Relaxed surfaces of Ni3Ir7 (C2/m)

Miller indices refer to the conventional cell with roughly a = 13.7 Å, b = 3.8 Å, c = 5.4 Å, beta = 101.8°. A slab's termination, or an adsorbate's site, needn't be the most stable one. Unless it was free, the lattice is the bulk crystal's, which may come from another functional.

A (11-2) slab (28 Ir and 12 Ni atoms, net moment 13.1 μB), relaxed in RPBE:
40
Lattice="7.1262 0 0 3.0955 8.8043 0 0 0 20.9816" pbc="T T F"
Ir 1.541 0.33 7.23
Ir 6.071 1.213 7.226
Ir 5.602 3.846 7.202
Ir 7.64 5.582 7.226
Ni 5.053 6.491 7.236
Ir 9.659 7.359 7.226
Ir 3.544 2.035 7.268
Ni 8.133 2.953 7.256
Ir 3.05 4.72 7.253
Ni 7.16 8.241 7.283
Ni 3.012 0.611 9.429
Ir 7.616 1.474 9.397
Ni 5.094 2.349 9.405
Ir 2.55 3.233 9.409
Ir 7.124 4.134 9.406
Ir 4.595 4.978 9.398
Ni 9.154 5.895 9.412
Ir 6.616 6.775 9.392
Ir 4.089 7.628 9.384
Ir 8.65 8.541 9.412
Ni 7.097 0.002 11.57
Ir 4.529 0.919 11.584
Ir 2.001 1.763 11.576
Ir 6.575 2.664 11.572
Ni 4.031 3.548 11.577
Ir 8.635 4.423 11.585
Ni 6.112 5.286 11.552
Ir 3.57 6.16 11.57
Ir 8.131 7.073 11.598
Ir 5.604 7.926 11.589
Ir 6.075 1.177 13.729
Ni 8.118 2.944 13.726
Ir 5.581 3.862 13.713
Ni 5.061 6.461 13.699
Ni 7.168 8.21 13.746
Ir 1.484 0.315 13.756
Ir 3.523 2.051 13.78
Ir 3.054 4.684 13.756
Ir 7.583 5.566 13.751
Ir 9.688 7.342 13.755

A (11-2) slab with O added as an adsorbate (28 Ir, 12 Ni and 1 O atoms, net moment 11.4 μB), relaxed in RPBE with the first 20 atoms held:
41
Lattice="7.1262 0 0 3.0955 8.8043 0 0 0 20.9816" pbc="T T F"
Ir 1.541 0.33 5.98
Ir 6.071 1.213 5.976
Ir 3.544 2.035 6.018
Ni 8.133 2.953 6.006
Ir 5.602 3.846 5.952
Ir 3.05 4.72 6.003
Ir 7.64 5.582 5.976
Ni 5.053 6.491 5.986
Ir 9.659 7.359 5.976
Ni 7.16 8.241 6.033
Ir 7.616 1.474 8.147
Ir 4.595 4.978 8.148
Ir 6.616 6.775 8.142
Ir 4.089 7.628 8.134
Ni 3.012 0.611 8.179
Ni 5.094 2.349 8.155
Ir 2.55 3.233 8.159
Ir 7.124 4.134 8.156
Ni 9.154 5.895 8.162
Ir 8.65 8.541 8.162
Ir 4.526 0.928 10.32
Ir 1.999 1.764 10.317
Ir 6.573 2.664 10.31
Ni 4.022 3.568 10.331
Ir 8.64 4.427 10.32
Ni 6.135 5.291 10.31
Ir 3.57 6.165 10.315
Ir 8.135 7.072 10.335
Ir 5.607 7.925 10.335
Ni 10.189 8.796 10.324
Ir 5.577 3.885 12.444
Ni 5.125 6.472 12.423
Ir 1.481 0.313 12.49
Ir 6.063 1.169 12.464
Ir 3.533 2.066 12.516
Ni 8.101 2.898 12.459
Ni 7.129 8.262 12.483
Ir 3.076 4.652 12.583
Ir 7.562 5.544 12.577
Ir 9.696 7.396 12.58
O 9.148 5.874 13.832

A (11-2) slab with O added as an adsorbate (28 Ir, 12 Ni and 1 O atoms, net moment 11.2 μB), relaxed in RPBE with the first 20 atoms held:
41
Lattice="7.1262 0 0 3.0955 8.8043 0 0 0 20.9816" pbc="T T F"
Ir 1.541 0.33 5.98
Ir 6.071 1.213 5.976
Ir 3.544 2.035 6.018
Ni 8.133 2.953 6.006
Ir 5.602 3.846 5.952
Ir 3.05 4.72 6.003
Ir 7.64 5.582 5.976
Ni 5.053 6.491 5.986
Ir 9.659 7.359 5.976
Ni 7.16 8.241 6.033
Ir 7.616 1.474 8.147
Ir 4.595 4.978 8.148
Ir 6.616 6.775 8.142
Ir 4.089 7.628 8.134
Ni 3.012 0.611 8.179
Ni 5.094 2.349 8.155
Ir 2.55 3.233 8.159
Ir 7.124 4.134 8.156
Ni 9.154 5.895 8.162
Ir 8.65 8.541 8.162
Ni 7.114 0.002 10.328
Ir 4.534 0.935 10.321
Ir 2.006 1.76 10.322
Ir 6.576 2.66 10.312
Ni 4.018 3.542 10.338
Ir 8.636 4.428 10.329
Ni 6.119 5.28 10.298
Ir 3.57 6.156 10.312
Ir 5.602 7.929 10.321
Ir 8.122 7.094 10.363
Ir 5.566 3.838 12.448
Ni 5.053 6.4 12.43
Ir 6.158 1.184 12.466
Ni 8.089 2.993 12.458
Ir 3.039 4.668 12.504
Ir 7.589 5.567 12.496
Ir 9.694 7.329 12.495
Ni 7.162 8.195 12.546
Ir 1.458 0.253 12.577
Ir 3.572 2.09 12.597
O 3.046 0.521 13.757

A (11-2) slab with O added as an adsorbate (28 Ir, 12 Ni and 1 O atoms, net moment 12.9 μB), relaxed in RPBE with the first 20 atoms held:
41
Lattice="7.1262 0 0 3.0955 8.8043 0 0 0 20.9816" pbc="T T F"
Ir 1.541 0.33 5.98
Ir 6.071 1.213 5.976
Ir 3.544 2.035 6.018
Ni 8.133 2.953 6.006
Ir 5.602 3.846 5.952
Ir 3.05 4.72 6.003
Ir 7.64 5.582 5.976
Ni 5.053 6.491 5.986
Ir 9.659 7.359 5.976
Ni 7.16 8.241 6.033
Ir 7.616 1.474 8.147
Ir 4.595 4.978 8.148
Ir 6.616 6.775 8.142
Ir 4.089 7.628 8.134
Ni 3.012 0.611 8.179
Ni 5.094 2.349 8.155
Ir 2.55 3.233 8.159
Ir 7.124 4.134 8.156
Ni 9.154 5.895 8.162
Ir 8.65 8.541 8.162
Ni 7.094 0.011 10.304
Ir 4.54 0.924 10.331
Ir 1.992 1.758 10.323
Ir 6.586 2.65 10.327
Ni 4.036 3.552 10.315
Ir 8.638 4.426 10.314
Ni 6.114 5.285 10.296
Ir 3.573 6.179 10.331
Ir 8.145 7.084 10.347
Ir 5.594 7.922 10.35
Ir 5.572 3.858 12.446
Ni 5.087 6.428 12.435
Ir 3.517 2.061 12.522
Ni 8.125 2.988 12.46
Ir 3.053 4.683 12.494
Ir 7.58 5.566 12.489
Ni 7.119 8.2 12.482
Ir 1.561 0.352 12.567
Ir 6.031 1.236 12.558
Ir 9.637 7.269 12.583
O 7.096 0.003 13.772

A (11-2) slab with O2H added as an adsorbate (1 H, 28 Ir, 12 Ni and 2 O atoms, net moment 12.7 μB), relaxed in RPBE with the first 20 atoms held:
43
Lattice="7.1262 0 0 3.0955 8.8043 0 0 0 20.9816" pbc="T T F"
Ir 1.541 0.33 5.98
Ir 6.071 1.213 5.976
Ir 3.544 2.035 6.018
Ni 8.133 2.953 6.006
Ir 5.602 3.846 5.952
Ir 3.05 4.72 6.003
Ir 7.64 5.582 5.976
Ni 5.053 6.491 5.986
Ir 9.659 7.359 5.976
Ni 7.16 8.241 6.033
Ir 7.616 1.474 8.147
Ir 4.595 4.978 8.148
Ir 6.616 6.775 8.142
Ir 4.089 7.628 8.134
Ni 3.012 0.611 8.179
Ni 5.094 2.349 8.155
Ir 2.55 3.233 8.159
Ir 7.124 4.134 8.156
Ni 9.154 5.895 8.162
Ir 8.65 8.541 8.162
Ni 7.104 0.008 10.307
Ir 4.539 0.92 10.328
Ir 2.011 1.774 10.326
Ir 6.585 2.673 10.31
Ni 4.032 3.551 10.31
Ir 8.64 4.436 10.348
Ni 6.14 5.294 10.316
Ir 3.579 6.162 10.307
Ir 5.615 7.928 10.335
Ir 8.125 7.056 10.387
Ir 5.579 3.872 12.434
Ni 5.054 6.477 12.433
Ir 1.483 0.333 12.501
Ir 6.083 1.192 12.47
Ir 3.54 2.063 12.522
Ni 8.127 2.935 12.465
Ir 3.073 4.716 12.496
Ir 2.609 7.356 12.483
Ni 7.168 8.254 12.485
Ir 7.551 5.574 12.687
O 7.616 5.805 14.614
O 8.504 4.85 15.321
H 9.015 5.484 15.865

A (11-2) slab with O2H added as an adsorbate (1 H, 28 Ir, 12 Ni and 2 O atoms, net moment 12 μB), relaxed in RPBE with the first 20 atoms held:
43
Lattice="7.1262 0 0 3.0955 8.8043 0 0 0 20.9816" pbc="T T F"
Ir 1.541 0.33 5.98
Ir 6.071 1.213 5.976
Ir 3.544 2.035 6.018
Ni 8.133 2.953 6.006
Ir 5.602 3.846 5.952
Ir 3.05 4.72 6.003
Ir 7.64 5.582 5.976
Ni 5.053 6.491 5.986
Ir 9.659 7.359 5.976
Ni 7.16 8.241 6.033
Ir 7.616 1.474 8.147
Ir 4.595 4.978 8.148
Ir 6.616 6.775 8.142
Ir 4.089 7.628 8.134
Ni 3.012 0.611 8.179
Ni 5.094 2.349 8.155
Ir 2.55 3.233 8.159
Ir 7.124 4.134 8.156
Ni 9.154 5.895 8.162
Ir 8.65 8.541 8.162
Ir 4.524 0.9 10.349
Ir 1.991 1.774 10.332
Ir 6.564 2.673 10.312
Ni 4.049 3.543 10.326
Ir 8.648 4.435 10.308
Ni 6.124 5.28 10.321
Ir 8.123 7.065 10.342
Ir 5.608 7.93 10.322
Ni 10.196 8.799 10.302
Ir 3.617 6.166 10.362
Ir 1.457 0.371 12.472
Ir 6.067 1.1 12.467
Ir 3.546 2.053 12.512
Ni 8.138 2.932 12.541
Ir 5.561 3.797 12.54
Ir 3.144 4.649 12.493
Ni 5.016 6.533 12.525
Ir 9.645 7.35 12.489
Ir 7.78 5.533 12.565
Ni 7.134 8.176 12.588
O 7.087 4.093 13.777
O 6.047 7.283 14.034
H 6.485 6.624 14.604

A (11-2) slab with O2H added as an adsorbate (1 H, 28 Ir, 12 Ni and 2 O atoms, net moment 12.1 μB), relaxed in RPBE with the first 20 atoms held:
43
Lattice="7.1262 0 0 3.0955 8.8043 0 0 0 20.9816" pbc="T T F"
Ir 1.541 0.33 5.98
Ir 6.071 1.213 5.976
Ir 3.544 2.035 6.018
Ni 8.133 2.953 6.006
Ir 5.602 3.846 5.952
Ir 3.05 4.72 6.003
Ir 7.64 5.582 5.976
Ni 5.053 6.491 5.986
Ir 9.659 7.359 5.976
Ni 7.16 8.241 6.033
Ir 7.616 1.474 8.147
Ir 4.595 4.978 8.148
Ir 6.616 6.775 8.142
Ir 4.089 7.628 8.134
Ni 3.012 0.611 8.179
Ni 5.094 2.349 8.155
Ir 2.55 3.233 8.159
Ir 7.124 4.134 8.156
Ni 9.154 5.895 8.162
Ir 8.65 8.541 8.162
Ni 7.1 0.007 10.313
Ir 4.529 0.933 10.319
Ir 1.997 1.776 10.318
Ir 6.569 2.679 10.306
Ni 4.013 3.561 10.311
Ni 6.11 5.293 10.303
Ir 5.605 7.925 10.343
Ir 8.618 4.451 10.367
Ir 3.612 6.173 10.369
Ir 8.13 7.076 10.354
Ir 5.548 3.824 12.418
Ir 1.467 0.35 12.496
Ir 6.073 1.194 12.475
Ir 3.513 2.056 12.526
Ni 8.114 2.942 12.47
Ir 3.022 4.677 12.497
Ir 9.673 7.376 12.498
Ni 7.181 8.277 12.451
Ir 7.576 5.575 12.556
Ni 5.052 6.479 12.591
O 5.469 6.489 14.403
O 6.88 5.891 14.598
H 7.348 6.683 14.939

A (11-2) slab (35 Ir and 15 Ni atoms, net moment 27.6 μB), relaxed in r2SCAN:
50
Lattice="7.0355 0 0 3.0515 8.7073 0 0 0 23.0744" pbc="T T F"
Ir 1.522 0.324 7.23
Ir 5.998 1.193 7.225
Ni 8.027 2.915 7.23
Ir 5.528 3.787 7.209
Ir 3.005 4.664 7.245
Ir 7.541 5.517 7.222
Ni 5.001 6.417 7.225
Ir 9.542 7.259 7.215
Ir 3.499 2 7.256
Ni 7.049 8.134 7.27
Ir 2.515 3.191 9.348
Ir 6.533 6.695 9.346
Ir 4.04 7.539 9.345
Ir 8.532 8.431 9.345
Ni 2.987 0.597 9.391
Ir 7.525 1.458 9.361
Ni 5.022 2.309 9.384
Ir 7.037 4.079 9.363
Ir 4.538 4.915 9.359
Ni 9.046 5.813 9.385
Ni 7.009 0.008 11.537
Ir 4.502 0.898 11.529
Ir 1.988 1.737 11.542
Ir 6.496 2.631 11.541
Ni 3.992 3.506 11.531
Ir 8.534 4.362 11.537
Ni 6.041 5.217 11.543
Ir 3.538 6.092 11.533
Ir 8.045 6.987 11.532
Ir 5.531 7.825 11.546
Ir 1.502 0.292 13.729
Ir 5.993 1.185 13.729
Ir 3.5 2.028 13.728
Ni 8.023 2.91 13.689
Ir 5.495 3.809 13.715
Ir 2.996 4.644 13.711
Ir 7.518 5.532 13.727
Ni 5.011 6.415 13.69
Ir 9.544 7.266 13.713
Ni 7.046 8.126 13.683
Ni 2.984 0.589 15.804
Ni 5.032 2.307 15.849
Ir 7.028 4.06 15.829
Ni 9.041 5.809 15.844
Ir 6.534 6.723 15.819
Ir 4.035 7.531 15.85
Ir 8.511 8.4 15.844
Ir 7.527 1.464 15.859
Ir 2.492 3.207 15.852
Ir 4.506 4.937 15.865

A (11-2) slab with Ir9Ni beyond the crystal's formula (37 Ir and 13 Ni atoms, net moment 24.2 μB), relaxed in r2SCAN:
50
Lattice="7.0355 0 0 3.0515 8.7073 0 0 0 23.0744" pbc="T T F"
Ir 1.488 0.308 7.214
Ir 5.972 1.215 7.217
Ir 3.48 2.043 7.23
Ni 8.033 2.905 7.231
Ir 5.525 3.788 7.21
Ir 2.993 4.685 7.245
Ir 7.525 5.513 7.207
Ni 4.988 6.414 7.205
Ir 9.551 7.264 7.2
Ir 7.023 8.153 7.255
Ir 2.51 3.196 9.342
Ir 4.03 7.534 9.347
Ni 2.977 0.615 9.375
Ir 7.518 1.463 9.364
Ni 5.016 2.325 9.386
Ir 7.035 4.079 9.364
Ir 4.536 4.92 9.356
Ni 9.046 5.807 9.385
Ir 6.522 6.675 9.361
Ir 8.546 8.437 9.352
Ni 7.009 0.008 11.537
Ir 4.504 0.899 11.529
Ir 1.991 1.73 11.536
Ir 6.497 2.629 11.544
Ni 3.991 3.51 11.527
Ir 8.534 4.362 11.537
Ni 6.042 5.213 11.547
Ir 3.536 6.094 11.53
Ir 8.042 6.993 11.538
Ir 5.53 7.825 11.545
Ir 1.487 0.287 13.723
Ir 6.003 1.189 13.727
Ir 3.512 2.048 13.714
Ni 8.023 2.917 13.689
Ir 5.497 3.804 13.718
Ir 2.999 4.644 13.71
Ir 7.523 5.527 13.733
Ni 5.018 6.398 13.688
Ir 9.551 7.261 13.71
Ni 7.056 8.109 13.699
Ir 3.01 0.571 15.819
Ir 7.04 4.039 15.829
Ni 9.036 5.818 15.843
Ir 6.553 6.68 15.845
Ir 7.518 1.46 15.874
Ni 5.045 2.31 15.869
Ir 2.508 3.211 15.867
Ir 4.508 4.935 15.865
Ir 4.062 7.508 15.857
Ir 8.545 8.416 15.861
